Relaxed structures from a DFT study of interstitial H at the I2 stacking fault on (0001) in AlN (P63mc)

They can include metastable forms and reference structures, such as a clean host or a free molecule. Learned potentials proposed many of the starting structures, and made any amorphous part.

A guest at one site (Al120HN120, charge +1), relaxed in r2SCAN:
241
Lattice="9.3213 -5.3817 0 0 10.7633 0 -1.5536 -0.8969 24.9637" pbc="T T T"
N 4.661 -2.692 1.871
N 7.767 -2.691 1.869
N -0.001 0 1.869
N 3.108 0.002 1.869
N 6.215 0.002 1.869
N 1.555 2.692 1.871
N 4.661 2.693 1.874
N 7.767 2.692 1.871
N 0.002 5.381 1.869
N 3.109 5.381 1.874
N 6.213 5.381 1.874
N 1.555 8.072 1.869
Al 6.215 -3.588 2.457
Al 1.554 -0.897 2.452
Al 4.661 -0.897 2.453
Al 7.768 -0.897 2.452
Al 0 1.794 2.453
Al 3.108 1.794 2.457
Al 6.214 1.794 2.457
Al 1.555 4.485 2.457
Al 4.661 4.485 2.462
Al 7.768 4.485 2.457
Al 0.001 7.176 2.453
Al 3.108 7.175 2.457
N 6.215 -3.59 4.364
N 1.554 -0.897 4.354
N 4.661 -0.898 4.354
N 7.768 -0.897 4.354
N 0.001 1.795 4.354
N 3.11 1.795 4.364
N 6.212 1.795 4.364
N 1.556 4.487 4.364
N 4.661 4.485 4.376
N 7.766 4.487 4.364
N 0 7.176 4.354
N 3.107 7.173 4.364
Al 4.661 -2.689 4.94
Al 7.771 -2.689 4.937
Al 0.003 0.002 4.937
Al 3.108 -0.003 4.937
Al 6.214 -0.003 4.937
Al 1.552 2.69 4.94
Al 4.661 2.688 4.948
Al 7.77 2.69 4.94
Al -0.002 5.384 4.937
Al 3.105 5.383 4.948
Al 6.217 5.383 4.948
Al 1.551 8.074 4.937
N 4.661 -2.688 6.842
N 7.77 -2.69 6.839
N 0.002 0.002 6.839
N 3.108 -0.002 6.839
N 6.214 -0.002 6.839
N 1.552 2.69 6.842
N 7.77 2.69 6.842
N -0.001 5.384 6.839
N 1.552 8.073 6.839
N 4.661 2.697 6.876
N 3.113 5.379 6.876
N 6.209 5.379 6.876
Al 6.217 -3.571 7.424
Al 1.554 -0.897 7.425
Al 4.661 -0.894 7.43
Al 7.768 -0.897 7.425
Al -0.002 1.793 7.43
Al 3.095 1.784 7.424
Al 6.228 1.784 7.424
Al 1.539 4.479 7.424
Al 4.661 4.485 7.393
Al 7.784 4.479 7.424
Al 0.003 7.174 7.43
Al 3.105 7.192 7.424
N 6.221 -3.565 9.323
N 1.554 -0.897 9.325
N 4.661 -0.894 9.33
N 7.768 -0.897 9.325
N -0.002 1.793 9.33
N 3.091 1.778 9.323
N 6.231 1.778 9.323
N 1.531 4.479 9.324
N 7.791 4.479 9.323
N 0.003 7.174 9.33
N 3.102 7.198 9.324
N 4.661 4.485 9.44
Al 4.661 -2.68 9.932
Al 7.781 -2.676 9.931
Al 0.02 0.003 9.931
Al 3.101 -0.018 9.931
Al 6.222 -0.018 9.931
Al 4.661 2.55 9.92
Al 1.545 2.686 9.932
Al 7.778 2.686 9.932
Al -0.019 5.385 9.931
Al 2.986 5.452 9.92
Al 6.337 5.452 9.92
Al 1.542 8.088 9.931
H 4.661 4.485 10.476
N 4.661 -2.687 11.833
N 7.767 -2.691 11.834
N -0.001 -0.001 11.834
N 3.107 0.002 11.834
N 6.215 0.002 11.834
N 1.551 2.689 11.833
N 4.661 2.696 11.812
N 7.772 2.689 11.833
N 0.002 5.381 11.834
N 3.111 5.38 11.812
N 6.211 5.38 11.812
N 1.556 8.072 11.834
Al 7.774 -4.481 12.457
Al 3.107 -1.791 12.454
Al 6.216 -1.792 12.454
Al 1.553 0.895 12.454
Al 4.661 0.89 12.456
Al 7.77 0.895 12.454
Al -0.002 3.588 12.454
Al 3.094 3.58 12.453
Al 6.228 3.58 12.453
Al 1.548 6.282 12.456
Al 4.661 6.294 12.453
Al 0.003 8.969 12.454
N 3.108 3.588 14.347
N 6.214 3.588 14.347
N 4.661 6.278 14.347
N 7.766 -4.486 14.351
N 3.108 -1.793 14.353
N 6.214 -1.793 14.353
N 1.553 0.897 14.353
N 4.661 0.9 14.351
N 7.769 0.897 14.353
N 0 3.587 14.353
N 1.557 6.277 14.351
N 0.001 8.969 14.353
Al 6.214 -3.586 14.97
Al 1.554 -0.897 14.971
Al 4.661 -0.896 14.97
Al 7.768 -0.897 14.971
Al 0 1.794 14.97
Al 3.106 1.794 14.97
Al 6.216 1.794 14.97
Al 1.553 4.484 14.97
Al 4.661 4.485 14.967
Al 7.769 4.484 14.97
Al 0.001 7.175 14.97
Al 3.108 7.177 14.97
N 6.214 -3.588 16.859
N 1.554 -0.897 16.86
N 4.661 -0.896 16.86
N 7.768 -0.897 16.86
N 0 1.794 16.86
N 3.107 1.795 16.859
N 6.215 1.795 16.859
N 1.555 4.484 16.859
N 4.661 4.485 16.856
N 7.768 4.484 16.859
N 0.001 7.175 16.86
N 3.108 7.175 16.859
Al 7.768 -4.485 17.463
Al 3.108 -1.793 17.463
Al 6.215 -1.793 17.463
Al 1.554 0.897 17.462
Al 4.661 0.898 17.463
Al 7.769 0.897 17.463
Al 0 3.588 17.462
Al 3.108 3.588 17.463
Al 6.214 3.588 17.463
Al 1.555 6.278 17.463
Al 4.661 6.278 17.463
Al 0.001 8.969 17.463
N 7.768 -4.485 19.355
N 3.108 -1.794 19.355
N 6.215 -1.794 19.355
N 1.554 0.897 19.355
N 4.661 0.897 19.355
N 7.768 0.897 19.355
N 0.001 3.588 19.355
N 3.108 3.588 19.355
N 6.214 3.588 19.355
N 1.554 6.279 19.355
N 4.661 6.278 19.355
N 0 8.97 19.355
Al 6.215 -3.588 19.955
Al 1.554 -0.897 19.954
Al 4.661 -0.897 19.954
Al 7.768 -0.897 19.954
Al 0 1.794 19.954
Al 3.108 1.794 19.954
Al 6.215 1.794 19.955
Al 1.554 4.485 19.954
Al 4.661 4.485 19.955
Al 7.768 4.485 19.955
Al 0.001 7.176 19.954
Al 3.108 7.176 19.955
N 0.001 1.794 21.85
N 3.108 1.794 21.85
N 1.554 4.485 21.85
N 6.215 -3.588 21.85
N 1.554 -0.897 21.85
N 4.661 -0.896 21.85
N 7.768 -0.897 21.85
N 6.215 1.794 21.85
N 4.661 4.485 21.85
N 7.768 4.485 21.85
N 0.001 7.176 21.85
N 3.108 7.176 21.85
Al 7.768 -4.484 22.445
Al 3.108 -1.794 22.444
Al 6.215 -1.794 22.444
Al 1.554 0.897 22.444
Al 4.661 0.898 22.445
Al 7.768 0.897 22.444
Al 0.001 3.588 22.444
Al 3.108 3.588 22.445
Al 6.214 3.588 22.445
Al 1.554 6.278 22.445
Al 4.661 6.279 22.445
Al 0.001 8.97 22.444
N 7.769 -4.484 24.343
N 3.108 -1.794 24.343
N 6.215 -1.794 24.343
N 1.555 0.898 24.343
N 4.661 0.898 24.343
N 7.768 0.897 24.343
N 0.001 3.588 24.343
N 3.108 3.588 24.344
N 6.214 3.588 24.343
N 1.554 6.278 24.343
N 4.661 6.278 24.343
N 0.001 8.97 24.343
Al 6.214 -3.588 24.932
Al 1.554 -0.896 24.932
Al 4.661 -0.896 24.932
Al 0.001 1.794 24.933
Al 3.108 1.795 24.934
Al 6.214 1.794 24.933
Al -1.553 4.485 24.932
Al 1.555 4.485 24.934
Al 4.66 4.485 24.934
Al 7.768 4.485 24.932
Al 0.001 7.175 24.932
Al 3.108 7.175 24.933

A guest at one site (Al120HN120, charge +1), relaxed in r2SCAN:
241
Lattice="9.3213 -5.3817 0 0 10.7633 0 -1.5536 -0.8969 24.9637" pbc="T T T"
H 0.002 0.002 1.083
N 4.665 -2.693 1.854
N 7.776 -2.693 1.852
N 3.101 -0.005 1.852
N 6.214 0.001 1.853
N 1.546 2.689 1.852
N 4.656 2.689 1.854
N 7.766 2.7 1.852
N 0 5.388 1.854
N 3.107 5.382 1.853
N 6.221 5.377 1.852
N 1.555 8.082 1.852
N 0 0.001 2.091
Al 6.218 -3.589 2.462
Al 1.603 -0.925 2.52
Al 4.666 -0.898 2.458
Al 7.767 -0.891 2.458
Al 3.104 1.793 2.462
Al 6.21 1.791 2.458
Al 0 1.852 2.52
Al 1.554 4.491 2.458
Al 4.656 4.483 2.458
Al 7.718 4.457 2.52
Al 0 7.18 2.462
Al 3.111 7.173 2.458
N 6.216 -3.588 4.354
N 1.562 -0.901 4.39
N 4.66 -0.895 4.35
N 7.767 -0.897 4.35
N 0 1.805 4.39
N 3.105 1.793 4.354
N 6.215 1.795 4.35
N 1.554 4.485 4.35
N 4.661 4.486 4.35
N 7.759 4.48 4.389
N 0 7.179 4.354
N 3.106 7.176 4.35
Al 4.66 -2.69 4.956
Al 7.761 -2.684 4.974
Al 0 0.001 4.98
Al 3.116 0.004 4.974
Al 6.214 0.001 4.956
Al 1.56 2.698 4.974
Al 4.662 2.692 4.956
Al 7.766 2.683 4.974
Al 0 5.382 4.956
Al 3.107 5.382 4.956
Al 6.206 5.385 4.974
Al 1.555 8.064 4.974
N 4.66 -2.69 6.849
N 6.214 0.001 6.848
N 4.662 2.692 6.849
N 0 5.382 6.849
N 3.107 5.382 6.848
N 7.764 -2.688 6.86
N 0 0.001 6.863
N 3.111 0.003 6.86
N 1.557 2.693 6.86
N 7.768 2.688 6.86
N 6.211 5.384 6.86
N 1.553 8.069 6.86
Al 6.211 -3.586 7.458
Al 1.556 -0.897 7.456
Al 4.663 -0.897 7.454
Al 7.767 -0.894 7.454
Al 0 1.797 7.456
Al 3.11 1.796 7.457
Al 6.212 1.793 7.454
Al 1.554 4.488 7.454
Al 4.658 4.485 7.454
Al 7.766 4.484 7.456
Al 0 7.173 7.458
Al 3.109 7.175 7.454
N 6.213 -3.587 9.348
N 1.554 -0.896 9.348
N 4.662 -0.897 9.346
N 7.768 -0.895 9.346
N 0 1.795 9.348
N 3.108 1.795 9.348
N 6.213 1.794 9.346
N 1.553 4.487 9.346
N 4.659 4.485 9.346
N 7.767 4.485 9.348
N 0 7.175 9.348
N 3.108 7.176 9.346
Al 4.66 -2.69 9.944
Al 7.768 -2.69 9.942
Al 0 0.001 9.942
Al 3.108 0.001 9.942
Al 6.215 0 9.943
Al 1.554 2.692 9.942
Al 4.661 2.692 9.944
Al 7.767 2.691 9.943
Al 0 5.382 9.944
Al 3.107 5.383 9.943
Al 6.213 5.382 9.943
Al 1.554 8.073 9.942
N 7.768 -2.691 11.85
N 3.108 0.002 11.85
N 1.555 2.692 11.85
N 1.553 8.074 11.849
N 4.66 -2.69 11.851
N 0 0.001 11.85
N 6.215 0 11.85
N 4.662 2.692 11.85
N 7.768 2.691 11.85
N -0.001 5.382 11.851
N 3.107 5.383 11.85
N 6.214 5.382 11.851
Al 7.768 -4.485 12.454
Al 3.106 -1.792 12.452
Al 6.214 -1.794 12.452
Al 1.553 0.897 12.453
Al 4.662 0.898 12.452
Al 7.768 0.898 12.454
Al 0 3.587 12.452
Al 3.108 3.589 12.452
Al 6.215 3.589 12.455
Al 1.552 6.28 12.452
Al 4.661 6.279 12.454
Al -0.001 8.971 12.454
N 7.768 -4.486 14.365
N 3.105 -1.792 14.362
N 6.214 -1.795 14.362
N 1.552 0.897 14.365
N 4.663 0.899 14.362
N 7.768 0.899 14.365
N 0 3.586 14.362
N 3.109 3.59 14.362
N 6.216 3.589 14.366
N 1.552 6.28 14.362
N 4.662 6.278 14.365
N -0.002 8.971 14.365
Al 6.216 -3.588 14.964
Al 1.552 -0.897 14.964
Al 4.661 -0.896 14.957
Al 7.768 -0.897 14.957
Al -0.002 1.793 14.964
Al 3.107 1.795 14.957
Al 6.214 1.797 14.964
Al 1.554 4.485 14.957
Al 4.663 4.484 14.964
Al 7.768 4.485 14.968
Al 0 7.179 14.964
Al 3.107 7.176 14.957
N 6.218 -3.589 16.867
N 1.55 -0.899 16.867
N 4.661 -0.896 16.853
N 7.768 -0.896 16.852
N -0.004 1.793 16.867
N 3.107 1.794 16.852
N 6.214 1.799 16.867
N 1.554 4.485 16.853
N 4.664 4.483 16.867
N 7.768 4.485 16.874
N 0.001 7.181 16.867
N 3.108 7.176 16.852
Al 3.11 -1.796 17.437
Al 6.215 -1.789 17.437
Al 1.556 0.899 17.437
Al 4.657 0.896 17.437
Al 7.768 0.895 17.437
Al 0 3.592 17.437
Al 3.104 3.586 17.437
Al 1.557 6.278 17.437
Al 4.658 6.281 17.437
Al 7.768 -4.487 17.458
Al 6.217 3.59 17.458
Al -0.002 8.972 17.458
N 3.112 -1.796 19.334
N 6.214 -1.788 19.334
N 1.559 0.901 19.335
N 4.656 0.895 19.334
N 7.768 0.891 19.335
N 0 3.594 19.334
N 3.102 3.585 19.334
N 1.558 6.277 19.334
N 4.655 6.283 19.335
N 7.768 -4.491 19.38
N 6.22 3.592 19.38
N -0.006 8.974 19.38
Al 6.197 -3.575 19.912
Al 1.573 -0.888 19.912
Al 4.661 -0.896 19.925
Al 7.768 -0.9 19.927
Al 0.017 1.807 19.912
Al 3.11 1.796 19.927
Al 6.212 1.774 19.912
Al 1.554 4.485 19.925
Al 4.642 4.494 19.912
Al 0.002 7.155 19.912
Al 3.104 7.178 19.927
Al 7.768 4.485 19.963
N 6.189 -3.565 21.806
N 1.585 -0.885 21.806
N 4.661 -0.896 21.826
N 7.768 -0.902 21.829
N 0.025 1.816 21.806
N 3.112 1.797 21.829
N 6.208 1.762 21.806
N 1.554 4.485 21.826
N 4.629 4.496 21.806
N 0.006 7.144 21.806
N 3.102 7.179 21.829
N 7.768 4.485 21.981
Al 7.768 -4.364 22.344
Al 6.11 3.528 22.344
Al 0.104 8.91 22.344
Al 3.123 -1.795 22.426
Al 6.207 -1.778 22.426
Al 1.563 0.903 22.42
Al 4.651 0.884 22.426
Al 7.768 0.887 22.42
Al 0.007 3.603 22.426
Al 3.091 3.587 22.426
Al 1.563 6.266 22.426
Al 4.652 6.284 22.42
Al 7.768 4.485 24.091
N 7.768 -4.45 24.255
N 3.106 -1.793 24.323
N 6.214 -1.794 24.323
N 1.549 0.895 24.318
N 4.662 0.898 24.323
N 7.768 0.903 24.318
N 0 3.587 24.323
N 3.108 3.589 24.323
N 6.185 3.572 24.255
N 1.553 6.28 24.323
N 4.665 6.277 24.318
N 0.029 8.953 24.255
Al 6.213 -3.588 24.921
Al 1.553 -0.894 24.921
Al 4.661 -0.896 24.924
Al 7.768 -0.895 24.923
Al 0.001 1.793 24.921
Al 3.106 1.794 24.923
Al 6.216 1.794 24.921
Al 1.554 4.485 24.924
Al 4.661 4.487 24.921
Al -0.002 7.176 24.921
Al 3.108 7.176 24.922

A guest at one site (Al120HN120, charge +1), relaxed in r2SCAN:
241
Lattice="9.3213 -5.3817 0 0 10.7633 0 -1.5536 -0.8969 24.9637" pbc="T T T"
H 1.554 1.6 1.518
N 1.554 2.591 1.811
N 0.007 5.357 1.849
N 3.101 5.357 1.849
N 4.647 -2.692 1.853
N 7.741 -2.681 1.855
N 0.007 0.024 1.858
N 3.102 0.024 1.858
N 6.211 0.005 1.856
N 4.689 2.701 1.855
N 7.783 2.689 1.853
N 6.219 5.386 1.856
N 1.554 8.073 1.855
Al 6.189 -3.587 2.457
Al 1.554 -0.905 2.467
Al 4.662 -0.904 2.454
Al 7.755 -0.891 2.46
Al -0.134 1.774 2.527
Al 3.242 1.774 2.527
Al 6.241 1.795 2.457
Al 1.554 4.507 2.455
Al 4.675 4.49 2.46
Al 7.768 4.478 2.454
Al 0.007 7.17 2.453
Al 3.101 7.17 2.453
N 4.658 -0.9 4.347
N 1.554 4.455 4.325
N 7.772 4.482 4.347
N 0.004 7.164 4.345
N 3.104 7.164 4.345
N 6.212 -3.589 4.35
N 1.554 -0.899 4.355
N 7.765 -0.901 4.35
N -0.01 1.793 4.374
N 3.118 1.793 4.374
N 6.217 1.792 4.35
N 4.664 4.481 4.35
Al 4.656 -2.697 4.955
Al 7.751 -2.685 4.977
Al -0.001 -0.014 4.971
Al 3.109 -0.014 4.971
Al 6.212 -0.002 4.957
Al 1.554 2.68 4.975
Al 4.679 2.696 4.977
Al 7.774 2.685 4.955
Al -0.002 5.372 4.953
Al 3.11 5.372 4.953
Al 6.217 5.38 4.957
Al 1.554 8.064 4.956
N 4.659 -2.695 6.845
N 6.214 -0.003 6.846
N 7.77 2.687 6.845
N 0.004 5.374 6.841
N 3.104 5.374 6.841
N 6.215 5.378 6.846
N 1.554 8.069 6.844
N 7.765 -2.693 6.857
N 0.001 -0.004 6.853
N 3.108 -0.004 6.853
N 1.554 2.686 6.853
N 4.664 2.689 6.857
Al 6.211 -3.592 7.456
Al 1.554 -0.903 7.457
Al 4.663 -0.902 7.455
Al 7.768 -0.898 7.455
Al -0.002 1.79 7.46
Al 3.11 1.79 7.459
Al 6.219 1.79 7.456
Al 1.554 4.481 7.458
Al 4.661 4.484 7.455
Al 7.767 4.48 7.455
Al 0.002 7.171 7.45
Al 3.106 7.171 7.45
N 6.214 -3.59 9.345
N 1.554 -0.9 9.345
N 4.662 -0.9 9.344
N 7.769 -0.898 9.344
N 0 1.792 9.346
N 3.108 1.792 9.346
N 6.216 1.792 9.345
N 1.554 4.482 9.345
N 4.661 4.484 9.344
N 7.768 4.482 9.344
N 0.001 7.172 9.341
N 3.107 7.172 9.341
Al 4.66 -2.693 9.946
Al 7.767 -2.692 9.946
Al 0 -0.003 9.947
Al 3.108 -0.003 9.947
Al 6.215 -0.002 9.947
Al 1.554 2.689 9.949
Al 4.662 2.69 9.946
Al 7.769 2.688 9.946
Al 0.001 5.38 9.947
Al 3.108 5.38 9.947
Al 6.215 5.38 9.947
Al 1.554 8.069 9.945
N 4.661 -2.691 11.85
N 7.768 -2.691 11.85
N 4.662 2.691 11.85
N 7.769 2.69 11.849
N 1.554 8.071 11.849
N 0.001 0 11.85
N 3.107 0 11.85
N 6.214 0 11.85
N 1.554 2.691 11.851
N 0.001 5.381 11.85
N 3.108 5.381 11.85
N 6.215 5.381 11.85
Al 7.768 -4.485 12.46
Al 3.107 -1.794 12.459
Al 6.214 -1.794 12.459
Al 1.554 0.897 12.46
Al 4.661 0.897 12.459
Al 7.768 0.897 12.459
Al 0 3.588 12.46
Al 3.108 3.588 12.46
Al 6.215 3.588 12.459
Al 1.554 6.278 12.46
Al 4.661 6.279 12.459
Al 0.001 8.969 12.459
N 7.769 -4.483 14.366
N 3.107 -1.792 14.365
N 6.215 -1.792 14.366
N 1.554 0.899 14.366
N 4.661 0.899 14.365
N 7.768 0.898 14.365
N 0 3.589 14.366
N 3.108 3.589 14.366
N 6.215 3.589 14.365
N 1.554 6.28 14.366
N 4.661 6.28 14.365
N 0.001 8.971 14.366
Al 6.215 -3.586 14.97
Al 1.554 -0.895 14.97
Al 4.661 -0.895 14.969
Al 7.768 -0.895 14.97
Al 0 1.796 14.971
Al 3.107 1.795 14.97
Al 6.215 1.796 14.969
Al 1.554 4.486 14.97
Al 4.662 4.486 14.969
Al 7.768 4.487 14.97
Al 0 7.177 14.969
Al 3.108 7.177 14.969
N 6.215 -3.585 16.868
N 1.554 -0.893 16.868
N 4.661 -0.894 16.866
N 7.769 -0.894 16.868
N 0 1.797 16.869
N 3.107 1.797 16.868
N 6.215 1.797 16.866
N 1.554 4.488 16.868
N 4.661 4.488 16.866
N 7.768 4.489 16.868
N 0 7.179 16.866
N 3.108 7.179 16.866
Al 7.768 -4.481 17.457
Al 3.108 -1.791 17.454
Al 6.214 -1.79 17.454
Al 1.554 0.9 17.457
Al 4.662 0.9 17.454
Al 7.768 0.901 17.454
Al 0 3.591 17.457
Al 3.108 3.591 17.454
Al 6.214 3.591 17.454
Al 1.554 6.283 17.454
Al 4.661 6.282 17.454
Al 0 8.973 17.455
N 7.769 -4.48 19.36
N 3.108 -1.789 19.354
N 6.213 -1.789 19.353
N 1.554 0.902 19.36
N 4.662 0.901 19.354
N 7.768 0.903 19.354
N 0 3.593 19.359
N 3.109 3.593 19.353
N 6.214 3.593 19.354
N 1.554 6.285 19.354
N 4.66 6.283 19.354
N 0 8.974 19.355
Al 6.212 -3.582 19.937
Al 1.554 -0.895 19.939
Al 4.66 -0.892 19.939
Al 7.765 -0.889 19.936
Al 0 1.799 19.942
Al 3.111 1.8 19.937
Al 6.215 1.799 19.94
Al 1.557 4.492 19.936
Al 4.662 4.49 19.939
Al 7.768 4.487 19.939
Al 0 7.181 19.94
Al 3.108 7.181 19.94
N 6.21 -3.58 21.839
N 1.555 -0.894 21.842
N 4.66 -0.89 21.842
N 7.763 -0.887 21.838
N 3.112 1.801 21.839
N 6.215 1.8 21.842
N 1.559 4.495 21.838
N 4.662 4.491 21.842
N 7.768 4.488 21.842
N 0 7.182 21.844
N 3.108 7.182 21.842
N 0 1.803 21.856
Al 7.756 -4.483 22.409
Al 3.11 -1.79 22.426
Al 6.212 -1.787 22.424
Al 1.566 0.898 22.409
Al 4.664 0.902 22.426
Al 7.767 0.906 22.426
Al 0 3.613 22.401
Al 3.11 3.595 22.424
Al 6.212 3.592 22.426
Al 1.555 6.288 22.426
Al 4.658 6.284 22.426
Al 0 8.975 22.427
N 7.765 -4.475 24.32
N 3.109 -1.788 24.331
N 6.214 -1.789 24.328
N 1.558 0.906 24.32
N 4.663 0.902 24.33
N 7.768 0.905 24.33
N 0 3.62 24.312
N 3.108 3.593 24.328
N 6.213 3.594 24.331
N 1.554 6.286 24.33
N 4.66 6.284 24.329
N 0 8.98 24.335
Al 0 1.834 24.759
Al 3.106 -3.583 24.916
Al 6.206 -3.58 24.912
Al 1.561 -0.894 24.907
Al 4.661 -0.89 24.918
Al 7.76 -0.885 24.908
Al 3.116 1.802 24.912
Al 6.216 1.799 24.916
Al 1.563 4.497 24.908
Al 4.661 4.491 24.918
Al 7.761 4.488 24.907
Al 0 7.182 24.918

A guest at one site (Al120HN120, charge +1), relaxed in r2SCAN:
241
Lattice="9.3213 -5.3817 0 0 10.7633 0 -1.5536 -0.8969 24.9637" pbc="T T T"
N 4.663 -2.689 1.861
N 7.774 -2.691 1.876
N 0.002 0.002 1.883
N 3.105 -0.001 1.876
N 6.216 0.002 1.861
N 1.551 2.691 1.876
N 4.662 2.692 1.861
N 7.769 2.697 1.876
N 0.002 5.384 1.861
N 3.109 5.383 1.861
N 6.22 5.381 1.876
N 1.556 8.079 1.876
Al 6.213 -3.584 2.447
Al 4.665 -0.897 2.446
Al 7.77 -0.891 2.446
Al 3.111 1.797 2.447
Al 6.212 1.794 2.446
Al 1.555 4.49 2.446
Al 4.659 4.484 2.446
Al 0.002 7.174 2.447
Al 3.112 7.176 2.446
Al 1.553 -0.894 2.467
Al 0.002 1.793 2.467
Al 7.772 4.488 2.467
N 6.21 -3.583 4.345
N 4.667 -0.898 4.344
N 7.77 -0.89 4.344
N 3.114 1.799 4.345
N 6.211 1.793 4.344
N 1.555 4.492 4.344
N 4.658 4.484 4.344
N 0.002 7.171 4.345
N 3.113 7.175 4.344
N 1.549 -0.891 4.391
N 0.002 1.788 4.391
N 7.776 4.49 4.391
Al 4.659 -2.687 4.937
Al 7.753 -2.677 4.922
Al 3.128 0.01 4.922
Al 6.216 0.002 4.934
Al 1.572 2.705 4.922
Al 4.666 2.695 4.937
Al 7.767 2.672 4.922
Al 0.002 5.379 4.937
Al 3.109 5.383 4.934
Al 6.197 5.392 4.922
Al 1.557 8.054 4.922
Al 0.002 0.002 4.973
N 4.657 -2.686 6.839
N 7.745 -2.668 6.817
N 3.14 0.013 6.817
N 6.216 0.002 6.836
N 1.58 2.714 6.817
N 4.668 2.696 6.839
N 7.763 2.66 6.817
N 0.002 5.377 6.839
N 3.109 5.383 6.836
N 6.185 5.394 6.817
N 1.561 8.042 6.817
N 0.002 0.002 6.995
Al 6.206 -3.58 7.429
Al 1.66 -0.955 7.356
Al 4.678 -0.896 7.436
Al 7.762 -0.881 7.436
Al 3.119 1.801 7.429
Al 6.207 1.782 7.436
Al 0.002 1.916 7.356
Al 7.665 4.426 7.356
Al 1.562 4.501 7.436
Al 4.646 4.485 7.436
Al 0.002 7.166 7.429
Al 3.118 7.164 7.436
Al 0.002 0.002 9.104
N 6.218 -3.587 9.326
N 1.585 -0.912 9.27
N 4.661 -0.893 9.334
N 7.768 -0.898 9.334
N 0.002 1.83 9.271
N 3.107 1.795 9.326
N 6.218 1.796 9.334
N 1.556 4.484 9.334
N 4.664 4.489 9.334
N 7.739 4.469 9.27
N 0.002 7.179 9.326
N 3.106 7.178 9.334
Al 4.661 -2.688 9.933
Al 7.763 -2.691 9.933
Al 3.11 0.008 9.933
Al 6.216 0.002 9.936
Al 1.561 2.69 9.933
Al 4.664 2.694 9.933
Al 7.774 2.689 9.933
Al 0.002 5.382 9.933
Al 3.109 5.383 9.936
Al 6.215 5.39 9.933
Al 1.55 8.07 9.933
H 0.002 0.002 11.083
N 4.661 -2.688 11.84
N 7.771 -2.694 11.839
N 3.103 0.003 11.84
N 6.216 0.002 11.842
N 1.554 2.687 11.84
N 4.663 2.693 11.84
N 7.773 2.697 11.839
N 0.002 5.382 11.84
N 3.109 5.383 11.842
N 6.221 5.385 11.839
N 1.551 8.078 11.839
N 0.002 0.002 12.093
Al 7.718 -4.453 12.517
Al 3.109 -1.792 12.46
Al 6.212 -1.789 12.457
Al 1.607 0.928 12.517
Al 4.667 0.901 12.457
Al 7.769 0.894 12.457
Al 0.002 3.59 12.46
Al 3.113 3.593 12.457
Al 6.216 3.59 12.46
Al 1.556 6.275 12.457
Al 4.658 6.282 12.457
Al 0.002 8.912 12.517
N 7.758 -4.476 14.398
N 3.107 -1.791 14.362
N 6.214 -1.792 14.361
N 1.566 0.905 14.398
N 4.663 0.9 14.361
N 7.771 0.897 14.361
N 0.002 3.587 14.362
N 3.111 3.589 14.361
N 6.218 3.591 14.362
N 1.554 6.279 14.361
N 4.662 6.282 14.361
N 0.002 8.958 14.398
Al 6.204 -3.579 14.995
Al 1.559 -0.897 14.995
Al 4.662 -0.893 14.978
Al 7.768 -0.897 14.977
Al 0.002 1.8 14.995
Al 3.121 1.802 14.995
Al 6.218 1.795 14.977
Al 1.557 4.485 14.978
Al 4.663 4.489 14.977
Al 7.765 4.484 14.994
Al 0.002 7.164 14.995
Al 3.107 7.177 14.977
N 6.211 -3.583 16.88
N 1.556 -0.896 16.88
N 4.662 -0.894 16.87
N 7.769 -0.896 16.869
N 0.002 1.797 16.881
N 3.114 1.799 16.881
N 6.217 1.796 16.869
N 1.556 4.486 16.87
N 4.663 4.488 16.869
N 7.768 4.486 16.88
N 0.002 7.172 16.88
N 3.108 7.177 16.869
Al 7.767 -4.482 17.475
Al 3.11 -1.793 17.474
Al 6.215 -1.79 17.475
Al 1.557 0.9 17.475
Al 4.665 0.899 17.475
Al 7.768 0.896 17.474
Al 0.002 3.592 17.475
Al 3.11 3.592 17.475
Al 6.214 3.589 17.474
Al 1.557 6.278 17.475
Al 4.66 6.28 17.475
Al 0.002 8.969 17.475
N 7.769 -4.483 19.367
N 3.11 -1.793 19.367
N 6.216 -1.791 19.367
N 1.556 0.899 19.368
N 4.663 0.898 19.367
N 7.768 0.898 19.367
N 0.002 3.591 19.367
N 3.109 3.591 19.367
N 6.215 3.589 19.366
N 1.556 6.28 19.367
N 4.661 6.28 19.367
N 0.001 8.971 19.367
Al 6.215 -3.586 19.961
Al 1.555 -0.895 19.961
Al 4.663 -0.895 19.963
Al 7.769 -0.895 19.964
Al 0.001 1.796 19.961
Al 3.109 1.796 19.962
Al 6.216 1.796 19.963
Al 1.555 4.487 19.963
Al 4.663 4.487 19.963
Al 7.769 4.486 19.962
Al 0.001 7.177 19.961
Al 3.109 7.177 19.964
N 6.216 -3.587 21.857
N 1.554 -0.895 21.857
N 4.662 -0.895 21.858
N 7.769 -0.895 21.859
N 0.001 1.795 21.857
N 3.109 1.796 21.858
N 6.216 1.797 21.858
N 1.555 4.486 21.858
N 4.663 4.487 21.858
N 7.769 4.486 21.857
N 0.001 7.178 21.857
N 3.109 7.177 21.859
Al 7.769 -4.484 22.449
Al 3.108 -1.791 22.448
Al 6.216 -1.793 22.448
Al 1.554 0.898 22.448
Al 4.663 0.899 22.448
Al 7.77 0.9 22.449
Al 0.002 3.588 22.448
Al 3.11 3.59 22.448
Al 1.554 6.281 22.448
Al 4.663 6.28 22.449
Al 0.001 8.972 22.449
Al 6.217 3.59 22.45
N 7.769 -4.485 24.348
N 3.107 -1.791 24.345
N 6.216 -1.794 24.345
N 1.554 0.898 24.348
N 4.664 0.9 24.345
N 7.769 0.901 24.348
N 0.002 3.587 24.345
N 3.111 3.591 24.345
N 6.218 3.591 24.349
N 1.553 6.282 24.345
N 4.664 6.279 24.348
N 0 8.972 24.348
Al 3.109 -3.586 24.928
Al 6.218 -3.587 24.936
Al -1.552 -0.895 24.939
Al 1.553 -0.896 24.935
Al 4.662 -0.895 24.928
Al 0 1.794 24.935
Al 3.109 1.796 24.928
Al 6.216 1.798 24.936
Al -1.552 4.486 24.928
Al 1.555 4.486 24.928
Al 4.664 4.485 24.936
Al 0.002 7.18 24.936
